Relaxed structures: bilayer GaSe (group 194)

The layers stand free in vacuum.

One layer alone (2 Ga and 2 Se atoms), relaxed in r2SCAN+rVV10:
4
Lattice="3.7514 0 0 -1.8757 3.2489 0 0 0 27" pbc="T T F"
Se 0 2.166 15.162
Ga 1.876 1.083 16.322
Ga 1.876 1.083 18.754
Se 0 2.166 19.912
